Relaxed crystal structures

GaSiSe (R3m), relaxed in r2SCAN+D4:
{"group": "R3m", "cell": {"a": 3.911, "c": 31.9}, "sites": [["Si", "3a", 0, 0, 0.2535], ["Si", "3a", 0, 0, 0.1824], ["Ga", "3a", 0, 0, 0.8318], ["Ga", "3a", 0, 0, 0.7548], ["Se", "3a", 0, 0, 0.3866], ["Se", "3a", 0, 0, 0.6211]]}

Mo2TeSe3 (P3m1), relaxed in r2SCAN+D4:
{"group": "P3m1", "cell": {"a": 3.365, "c": 13.432}, "sites": [["Mo", "1a", 0, 0, 0], ["Mo", "1b", "1/3", "2/3", 0.4839], ["Te", "1a", 0, 0, 0.6235], ["Se", "1a", 0, 0, 0.3632], ["Se", "1b", "1/3", "2/3", 0.122], ["Se", "1b", "1/3", "2/3", 0.8782]]}

Mo2TeSe3 (Cmce), relaxed in r2SCAN+D4:
{"group": "Cmce", "cell": {"a": 6.721, "b": 11.644, "c": 13.576}, "sites": [["Mo", "8f", 0, 0.1639, 0.2506], ["Mo", "8e", 0.25, 0.418, 0.25], ["Te", "8f", 0, 0.332, 0.112], ["Se", "8f", 0, 0.3329, 0.3683], ["Se", "16g", 0.2485, 0.0828, 0.1287]]}

Mo2TeSe3 (Cmce), relaxed in r2SCAN+D4:
{"group": "Cmce", "cell": {"a": 6.726, "b": 11.656, "c": 13.759}, "sites": [["Mo", "8f", 0, 1.0004, 0.2494], ["Mo", "8e", 0.25, 0.2546, 0.25], ["Te", "8f", 0, 0.169, 0.1134], ["Se", "8f", 0, 0.1684, 0.366], ["Se", "16g", 0.2508, 0.9196, 0.1304]]}

Mo5Te2Se6 (Cmce), relaxed in r2SCAN+D4:
{"group": "Cmce", "cell": {"a": 6.869, "b": 11.859, "c": 13.847}, "sites": [["Mo", "8f", 0, 0.1643, 0.2468], ["Mo", "8e", 0.25, 0.424, 0.25], ["Mo", "4a", 0, 0, 0], ["Te", "8f", 0, 0.3356, 0.1167], ["Se", "8f", 0, 0.3365, 0.3641], ["Se", "16g", 0.2491, 0.0863, 0.1295]]}

Mo5Te2Se6 (Cmce), relaxed in r2SCAN+D4:
{"group": "Cmce", "cell": {"a": 6.872, "b": 11.873, "c": 12.827}, "sites": [["Mo", "8f", 0, -0.005, 0.2514], ["Mo", "8e", 0.25, 0.251, 0.25], ["Mo", "4b", 0.5, 0, 0], ["Te", "8f", 0, 0.1639, 0.1085], ["Se", "8f", 0, 0.164, 0.3729], ["Se", "16g", 0.2466, 0.9148, 0.121]]}
